Relaxed point defects in BP (F-43m)

Each is one defect in a periodic cell, named by the atoms that it adds and removes. Nearby atoms may have rearranged, and its site needn't be the most stable one. Unless it was free, the lattice is the bulk crystal's, which may come from another functional.

One B vacancy (B26P27, charge -3), loosely relaxed in r2SCAN+rVV10:
53
Lattice="-6.7969 0 6.7969 0 6.7969 6.7969 -6.7969 6.7969 0" pbc="T T T"
P -3.402 3.398 3.382
P -5.672 5.668 3.369
P -7.927 7.922 3.369
B -4.542 4.535 4.527
B -6.799 6.795 4.529
B -9.059 9.056 4.525
B -4.53 9.067 4.539
P -5.664 3.383 5.654
P -7.932 5.661 5.659
P -3.39 5.658 5.653
P -10.208 7.934 5.655
P -5.667 7.93 5.659
P -7.938 10.207 5.655
B -6.794 4.524 6.799
B -9.07 6.799 6.799
B -4.53 6.79 6.798
B -11.325 9.068 6.825
B -6.804 9.068 6.798
B -9.073 11.32 6.826
P -7.925 3.376 7.917
P -10.216 5.668 7.919
P -5.666 5.662 7.931
P -12.485 7.904 7.872
P -7.934 7.931 7.928
P -3.385 7.921 7.919
P -10.197 10.193 7.924
P -5.674 10.215 7.919
P -7.913 12.484 7.873
B -9.06 4.533 9.048
B -4.539 9.058 9.048
B -11.336 6.829 9.058
B -6.801 6.796 9.074
B -13.561 9.053 9.055
B -9.066 9.062 9.08
B -11.33 11.325 9.078
B -6.836 11.335 9.056
B -9.061 13.558 9.059
P -7.936 5.658 10.201
P -10.194 7.915 10.204
P -5.663 7.931 10.2
P -12.479 10.2 10.203
P -7.918 10.189 10.203
P -10.205 12.473 10.203
B -9.052 6.821 11.346
B -6.827 9.045 11.347
B -13.571 11.341 11.348
B -9.07 11.322 11.336
B -11.343 13.568 11.347
P -7.855 7.847 12.52
P -10.198 10.194 12.477
P -12.542 12.541 12.519
B -9.042 9.036 13.56
B -11.356 11.352 13.559

One B vacancy (B26P27, charge -2, atomic moments summing to 0.6 μB), loosely relaxed in r2SCAN+rVV10:
53
Lattice="-6.7969 0 6.7969 0 6.7969 6.7969 -6.7969 6.7969 0" pbc="T T T"
B -4.541 6.806 2.271
B -6.789 9.058 2.273
P -3.401 3.397 3.387
P -5.664 5.66 3.397
P -7.936 7.932 3.397
B -4.532 4.528 4.541
B -6.8 6.796 4.537
B -9.068 9.063 4.541
P -5.674 3.384 5.654
P -7.936 5.659 5.66
P -3.388 5.669 5.655
P -10.213 7.921 5.654
P -5.663 7.931 5.66
P -7.925 10.207 5.654
B -4.56 2.24 6.8
B -6.8 4.524 6.8
B -9.072 6.796 6.8
B -4.528 6.796 6.801
B -6.801 9.066 6.8
B -9.04 11.351 6.8
P -7.935 3.38 7.917
P -10.217 5.661 7.916
P -5.665 5.66 7.925
P -12.505 7.893 7.942
P -7.934 7.93 7.926
P -3.382 7.931 7.916
P -10.198 10.194 7.926
P -5.666 10.211 7.916
P -7.892 12.495 7.942
B -4.535 9.06 9.05
B -9.065 4.531 9.05
B -6.799 6.795 9.066
B -9.067 9.062 9.069
B -11.33 11.325 9.07
B -6.811 11.33 9.07
B -9.059 13.582 9.068
P -7.935 5.66 10.192
P -10.194 7.92 10.198
P -5.664 7.932 10.192
P -12.473 10.198 10.198
P -7.924 10.189 10.198
P -10.203 12.467 10.198
B -9.056 6.817 11.33
B -11.327 9.066 11.329
B -6.823 9.052 11.33
B -13.573 11.337 11.33
B -9.07 11.321 11.329
B -11.342 13.57 11.33
P -7.878 7.878 12.49
P -10.199 10.194 12.47
P -12.519 12.51 12.491
B -9.048 9.046 13.551
B -11.349 11.343 13.552

One interstitial P atom (B27P28, charge +1), loosely relaxed in r2SCAN+rVV10:
55
Lattice="-6.7969 0 6.7969 0 6.7969 6.7969 -6.7969 6.7969 0" pbc="T T T"
B -0.124 2.145 2.126
B -2.243 0.024 2.232
B -4.515 2.288 2.282
B -6.775 4.548 2.281
P -3.39 3.417 3.409
P -5.646 5.674 3.41
P -7.989 7.872 3.388
P -6.344 9.527 3.758
B -4.504 0.044 4.545
B -2.271 2.278 4.548
B -9.018 4.559 4.547
B -6.786 6.793 4.546
B -6.778 2.286 4.555
B -4.513 4.55 4.555
B -0.065 4.618 4.617
B -4.441 9.005 4.615
P -5.645 3.418 5.678
P -7.905 5.68 5.685
P -3.383 5.681 5.681
P -5.652 7.917 5.701
P -10.182 7.954 5.684
P -7.947 10.21 5.706
B -9.045 2.291 6.816
B -11.31 4.55 6.825
B -6.77 4.543 6.824
B -13.571 6.809 6.816
B -9.044 6.816 6.816
B -4.516 6.822 6.818
B -11.317 9.089 6.824
B -6.778 9.083 6.827
B -9.044 11.341 6.82
P -7.935 3.428 7.921
P -10.177 5.684 7.941
P -5.656 5.707 7.923
P -12.432 7.925 7.922
P -7.911 7.948 7.943
P -3.388 7.96 7.932
P -10.153 10.204 7.923
P -5.645 10.215 7.944
P -7.902 12.47 7.933
B -4.362 4.697 8.921
B -9.051 4.545 9.082
B -11.315 6.81 9.082
B -6.772 6.821 9.084
B -9.038 9.086 9.083
P -7.922 5.691 10.188
P -10.168 7.939 10.188
P -5.644 7.96 10.207
P -7.901 10.216 10.205
P -10.088 12.567 10.182
P -11.722 10.922 10.559
B -9.044 6.816 11.361
P -7.908 7.951 12.477
P -10.145 10.219 12.497
P -12.437 12.508 12.492

One interstitial P atom (B27P28, charge -1), loosely relaxed in r2SCAN+rVV10:
55
Lattice="-6.7969 0 6.7969 0 6.7969 6.7969 -6.7969 6.7969 0" pbc="T T T"
B -2.212 2.178 0.098
B -4.619 4.608 0.252
B -0.025 2.238 2.23
B -2.26 4.529 2.287
B -4.534 6.813 2.28
P -3.399 3.383 3.38
P -5.671 5.663 3.379
P -7.929 7.919 3.36
B -4.629 8.914 4.332
B -4.536 4.521 4.51
B -6.806 6.783 4.531
B -9.06 9.043 4.511
B -6.782 11.288 4.507
P -5.672 3.384 5.624
P -7.971 5.606 5.61
P -3.395 5.659 5.627
P -10.192 7.908 5.628
P -5.661 7.923 5.611
P -7.924 10.18 5.627
P -9.821 3.786 6.46
B -4.538 2.245 6.76
B -6.814 4.5 6.765
B -2.258 4.525 6.764
B -9.08 6.765 6.775
B -4.53 6.794 6.757
B -6.784 9.057 6.767
P -7.902 3.364 7.949
P -5.676 5.649 7.855
P -12.465 7.911 7.893
P -7.923 7.901 7.865
P -3.409 7.908 7.898
P -10.196 10.182 7.874
P -7.913 12.463 7.878
P -10.223 5.722 8.009
P -5.694 10.173 7.951
B -4.542 4.523 8.99
B -6.791 6.775 9.028
B -2.247 6.837 8.995
B -9.054 9.036 9
B -6.784 11.32 9.028
B -4.537 9.037 9.054
P -10.191 7.9 10.132
P -12.525 10.149 10.087
P -7.887 10.173 10.075
P -10.165 12.516 10.054
P -7.911 5.652 10.186
P -5.661 7.897 10.173
B -8.956 11.38 11.019
B -9.063 6.801 11.305
B -6.807 9.057 11.287
B -11.295 13.563 11.293
P -10.596 10.521 11.449
P -7.942 7.94 12.426
P -12.391 12.384 12.431
B -6.772 6.771 13.534

One interstitial P atom (B27P28, charge -3), loosely relaxed in r2SCAN+rVV10:
55
Lattice="-6.7969 0 6.7969 0 6.7969 6.7969 -6.7969 6.7969 0" pbc="T T T"
B -2.205 2.168 0.127
B -4.617 4.596 0.232
B -0.022 2.238 2.242
B -2.26 4.528 2.289
B -4.538 6.805 2.283
P -3.405 3.378 3.382
P -5.68 5.666 3.368
P -7.925 7.908 3.354
B -4.639 8.926 4.343
B -4.543 4.523 4.512
B -6.814 6.775 4.541
B -9.056 9.039 4.513
B -6.773 11.284 4.511
P -5.678 3.381 5.626
P -7.976 5.608 5.607
P -3.398 5.661 5.625
P -10.198 7.91 5.628
P -5.662 7.926 5.612
P -7.922 10.18 5.627
P -9.831 3.75 6.448
B -4.535 2.251 6.77
B -6.824 4.491 6.77
B -2.262 4.523 6.771
B -9.094 6.76 6.777
B -4.529 6.796 6.769
B -6.785 9.058 6.777
P -5.668 5.638 7.862
P -12.471 7.908 7.891
P -7.931 7.903 7.868
P -3.401 7.907 7.905
P -10.199 10.173 7.866
P -5.696 10.177 7.944
P -7.908 12.469 7.87
P -7.9 3.352 7.951
P -10.226 5.717 7.995
B -4.531 4.507 9.008
B -6.795 6.771 9.033
B -2.254 6.835 8.986
B -9.065 9.04 9.017
B -6.781 11.319 9.023
B -4.54 9.04 9.063
P -10.168 12.538 10.028
P -10.212 7.901 10.132
P -12.523 10.136 10.087
P -7.889 10.189 10.064
P -7.912 5.656 10.188
P -5.668 7.903 10.174
B -8.912 11.463 10.977
B -9.072 6.806 11.315
B -6.818 9.066 11.297
B -11.3 13.563 11.296
P -10.509 10.515 11.409
P -7.944 7.946 12.431
P -12.387 12.382 12.425
B -6.775 6.766 13.539

One interstitial P atom (B27P28, charge +2, atomic moments summing to 0.5 μB), loosely relaxed in r2SCAN+rVV10:
55
Lattice="-6.7969 0 6.7969 0 6.7969 6.7969 -6.7969 6.7969 0" pbc="T T T"
B -2.221 2.221 0.037
B -4.552 4.549 0.044
B -2.211 0.037 2.235
B -0.041 2.213 2.235
B -4.526 2.264 2.269
B -6.765 4.536 2.258
B -2.265 4.523 2.269
B -4.539 6.767 2.261
P -3.396 3.395 3.394
P -5.654 5.652 3.394
P -7.931 7.93 3.393
B -6.775 2.251 4.545
B -4.526 4.524 4.534
B -8.937 4.55 4.524
B -6.793 6.79 4.52
B -2.254 6.774 4.544
B -4.555 8.946 4.529
B -9.062 9.06 4.53
B -4.54 0.026 4.551
B -0.027 4.536 4.55
P -5.655 3.392 5.655
P -7.892 5.699 5.687
P -3.393 5.652 5.655
P -10.189 7.935 5.66
P -5.702 7.891 5.686
P -7.936 10.187 5.659
B -4.539 2.251 6.785
B -6.792 4.511 6.794
B -2.252 4.535 6.784
B -9.07 6.797 6.798
B -4.514 6.787 6.794
B -6.798 9.067 6.798
P -10.172 10.17 7.849
P -7.928 3.397 7.929
P -10.186 5.661 7.932
P -5.686 5.68 7.896
P -12.452 7.91 7.917
P -7.923 7.924 7.907
P -3.402 7.925 7.929
P -5.662 10.185 7.931
P -7.911 12.448 7.916
B -4.542 4.536 8.977
B -6.798 6.795 9.065
B -9.049 9.048 9.052
P -7.932 5.661 10.18
P -10.178 7.84 10.165
P -5.664 7.931 10.18
P -12.632 10.168 10.176
P -7.836 10.176 10.161
P -10.173 12.638 10.174
P -10.467 10.478 10.532
P -7.915 7.913 12.446
P -12.447 12.444 12.444
P -10.192 10.18 12.655
B -13.58 13.577 13.587

One interstitial P atom (B27P28, charge -2, atomic moments summing to 0.3 μB), loosely relaxed in r2SCAN+rVV10:
55
Lattice="-6.7969 0 6.7969 0 6.7969 6.7969 -6.7969 6.7969 0" pbc="T T T"
B -2.209 2.173 0.112
B -4.619 4.602 0.247
B -0.024 2.236 2.235
B -2.26 4.527 2.288
B -4.536 6.81 2.282
P -3.402 3.381 3.382
P -5.675 5.663 3.375
P -7.928 7.914 3.358
B -4.63 8.924 4.336
B -4.538 4.522 4.513
B -6.81 6.779 4.535
B -9.059 9.041 4.513
B -6.777 11.286 4.508
P -5.675 3.382 5.625
P -7.976 5.606 5.608
P -3.395 5.661 5.627
P -10.196 7.908 5.628
P -5.661 7.926 5.61
P -7.922 10.18 5.626
P -9.825 3.769 6.458
B -4.536 2.249 6.766
B -6.819 4.496 6.766
B -2.26 4.523 6.767
B -9.086 6.763 6.776
B -4.53 6.795 6.762
B -6.784 9.057 6.771
P -7.9 3.359 7.949
P -5.673 5.644 7.859
P -12.468 7.909 7.89
P -7.925 7.902 7.867
P -3.405 7.905 7.901
P -10.198 10.179 7.871
P -7.911 12.466 7.872
P -10.225 5.72 8.003
P -5.697 10.175 7.951
B -4.537 4.516 9
B -6.792 6.773 9.032
B -2.249 6.837 8.99
B -9.058 9.037 9.005
B -6.785 11.32 9.026
B -4.537 9.038 9.057
P -10.166 12.53 10.038
P -10.199 7.902 10.132
P -12.526 10.141 10.084
P -7.888 10.178 10.07
P -7.911 5.652 10.186
P -5.662 7.901 10.173
B -8.94 11.416 10.998
B -9.065 6.803 11.308
B -6.813 9.059 11.293
B -11.297 13.563 11.293
P -10.564 10.528 11.434
P -7.943 7.941 12.431
P -12.386 12.382 12.428
B -6.772 6.767 13.536

P in place of one B atom (B26P28, charge +2), loosely relaxed in r2SCAN+rVV10:
54
Lattice="-6.7969 0 6.7969 0 6.7969 6.7969 -6.7969 6.7969 0" pbc="T T T"
B -2.286 2.29 0.031
B -4.509 4.508 0.03
B -2.279 0.025 2.287
B -4.528 2.267 2.28
B -0.027 2.282 2.287
B -6.772 4.516 2.288
B -2.267 4.532 2.282
B -4.516 6.774 2.287
P -3.399 3.4 3.401
P -5.662 5.663 3.412
P -7.931 7.932 3.413
B -4.51 0.015 4.516
B -6.78 2.288 4.516
B -2.27 2.271 4.541
B -9.057 4.538 4.533
B -4.525 4.53 4.542
B -0.015 4.508 4.515
B -6.796 6.797 4.54
B -2.287 6.785 4.514
B -4.536 9.059 4.535
P -5.667 3.411 5.665
P -7.929 5.667 5.662
P -3.404 5.67 5.667
P -10.187 7.926 5.666
P -5.665 7.928 5.662
P -7.926 10.187 5.667
B -4.517 2.282 6.787
B -6.798 4.538 6.801
B -2.281 4.515 6.79
B -9.059 6.796 6.802
B -4.534 6.8 6.802
B -6.793 9.059 6.802
P -7.93 3.417 7.929
P -10.182 5.664 7.928
P -5.665 5.667 7.923
P -7.927 7.929 7.922
P -3.41 7.931 7.928
P -10.197 10.194 7.924
P -5.662 10.182 7.929
P -12.372 8.023 8.027
P -8.016 12.371 8.025
B -4.531 4.536 9.058
B -6.796 6.798 9.061
B -9.059 9.061 9.058
P -7.923 5.67 10.185
P -10.199 7.937 10.184
P -5.668 7.926 10.184
P -12.454 10.192 10.183
P -7.935 10.199 10.186
P -10.191 12.459 10.185
P -8.041 8.044 12.355
P -10.194 10.196 12.443
P -12.35 12.348 12.355
P -6.795 6.799 13.571

P in place of one B atom (B26P28, charge +1, atomic moments summing to 0.3 μB), loosely relaxed in r2SCAN+rVV10:
54
Lattice="-6.7969 0 6.7969 0 6.7969 6.7969 -6.7969 6.7969 0" pbc="T T T"
B -2.282 2.284 0.032
B -4.513 4.515 0.032
P -6.797 6.798 0.053
B -2.284 0.007 2.282
B -4.532 2.265 2.275
B -0.007 2.285 2.28
B -6.789 4.514 2.28
B -2.264 4.534 2.276
B -4.512 6.792 2.282
P -3.398 3.399 3.397
P -5.669 5.672 3.383
P -7.924 7.924 3.383
B -4.516 0.012 4.527
B -6.784 2.283 4.527
B -9.059 4.536 4.535
B -4.535 4.536 4.526
B -0.012 4.516 4.527
B -6.796 6.798 4.529
B -2.28 6.787 4.528
B -9.058 9.06 4.526
B -4.533 9.06 4.535
P -5.657 3.411 5.66
P -7.928 5.667 5.657
P -3.407 5.659 5.659
P -10.186 7.937 5.659
P -5.664 7.929 5.657
P -7.935 10.186 5.66
B -4.499 2.3 6.788
B -6.793 4.538 6.797
B -2.297 4.498 6.788
B -9.058 6.802 6.797
B -4.534 6.794 6.797
B -6.8 9.058 6.797
P -7.924 3.411 7.926
P -10.184 5.671 7.927
P -5.662 5.664 7.924
P -7.931 7.932 7.925
P -3.408 7.925 7.927
P -10.195 10.196 7.923
P -5.669 10.185 7.926
P -12.313 8.078 8.013
P -8.077 12.315 8.013
B -4.531 4.532 9.064
B -6.796 6.798 9.062
B -9.062 9.064 9.064
P -7.926 5.669 10.19
P -10.193 7.933 10.19
P -5.667 7.927 10.19
P -12.457 10.197 10.19
P -7.932 10.196 10.19
P -10.196 12.46 10.19
P -8.022 8.024 12.378
P -10.195 10.197 12.45
P -12.367 12.369 12.378

B in place of one P atom (B65P63, charge -2), relaxed in r2SCAN+rVV10:
128
Lattice="-9.0626 0 9.0626 0 9.0626 9.0626 -9.0626 9.0626 0" pbc="T T T"
B -9.065 6.806 2.269
B -11.316 9.058 2.27
P -3.395 3.4 3.399
P -5.668 5.673 3.397
P -7.918 7.964 3.366
P -10.167 10.212 3.37
B -9.063 4.53 4.534
B -4.534 4.53 4.529
B -6.808 6.808 4.52
B -13.591 9.059 4.533
B -9.066 9.058 4.518
B -11.319 11.319 4.523
P -5.666 3.4 5.669
P -7.923 5.665 5.665
P -3.399 5.668 5.664
P -10.192 7.933 5.662
P -5.667 7.935 5.659
P -12.463 10.203 5.666
P -7.932 10.197 5.651
P -10.195 12.463 5.661
B -9.063 2.265 6.811
B -11.326 4.527 6.799
B -6.805 4.52 6.808
B -9.064 6.791 6.795
B -4.532 6.799 6.797
B -15.855 9.057 6.808
B -11.33 9.059 6.794
B -6.801 9.064 6.793
B -13.605 11.32 6.808
B -9.06 11.323 6.793
B -11.327 13.594 6.799
P -10.191 5.66 7.936
P -5.666 5.663 7.932
P -12.464 7.933 7.933
P -7.929 7.93 7.929
P -3.394 7.935 7.933
P -10.197 10.198 7.929
P -5.664 10.196 7.93
P -12.465 12.463 7.932
P -7.932 12.463 7.929
P -10.193 14.735 7.934
P -7.913 3.368 7.963
P -14.757 10.209 7.961
B -11.313 2.265 9.063
B -13.59 4.531 9.062
B -9.064 4.514 9.062
B -15.856 6.806 9.059
B -11.33 6.791 9.061
B -6.8 6.792 9.066
B -13.605 9.057 9.059
B -9.064 9.059 9.061
B -4.528 9.064 9.067
B -15.944 11.237 9.148
B -11.332 11.323 9.065
B -6.796 11.327 9.062
B -13.604 13.583 9.071
B -9.059 13.596 9.066
B -11.316 15.87 9.073
B -18.032 9.149 9.155
P -10.165 3.369 10.214
P -12.462 5.666 10.204
P -7.93 5.652 10.196
P -10.197 7.929 10.197
P -5.664 7.93 10.196
P -14.76 7.964 10.208
B -16.994 10.208 10.193
P -12.475 10.196 10.195
P -7.93 10.196 10.195
P -3.385 10.197 10.198
P -14.759 12.431 10.181
P -10.196 12.463 10.194
P -5.663 12.464 10.198
P -12.46 14.728 10.192
P -7.93 14.742 10.196
P -10.163 17.027 10.186
B -15.949 9.147 11.237
B -18.044 11.242 11.247
B -11.319 4.521 11.321
B -13.606 6.808 11.317
B -9.06 6.791 11.325
B -11.332 9.064 11.324
B -6.796 9.06 11.329
B -13.608 11.327 11.328
B -9.062 11.327 11.328
B -4.527 11.324 11.326
B -15.859 13.577 11.33
B -11.33 13.592 11.329
B -6.799 13.596 11.325
B -13.593 15.855 11.33
P -14.762 10.182 12.426
P -17.01 12.432 12.431
P -10.195 5.662 12.461
P -12.468 7.936 12.46
P -7.931 7.93 12.463
P -10.196 10.196 12.462
P -5.663 10.198 12.463
P -12.466 12.457 12.458
P -7.928 12.464 12.463
P -14.731 14.722 12.458
P -10.193 14.73 12.459
P -12.458 16.995 12.459
B -11.327 6.8 13.592
B -13.606 9.073 13.582
B -9.058 9.064 13.597
B -15.86 11.328 13.579
B -11.33 11.327 13.596
B -6.799 11.324 13.598
B -18.117 13.583 13.585
B -13.595 13.589 13.593
B -15.858 15.854 13.595
B -11.328 15.856 13.594
P -10.193 7.936 14.733
P -12.461 10.19 14.728
P -7.929 10.197 14.742
P -14.732 12.456 14.723
P -10.191 12.457 14.732
P -16.999 14.73 14.729
P -12.461 14.725 14.728
P -14.729 16.995 14.73
B -11.316 9.072 15.872
B -13.592 11.327 15.857
B -15.858 13.593 15.856
B -18.115 15.871 15.873
B -13.594 15.856 15.86
P -10.16 10.182 17.029
P -12.456 12.457 16.998
P -14.73 14.729 16.996
P -17.003 17.027 17.026
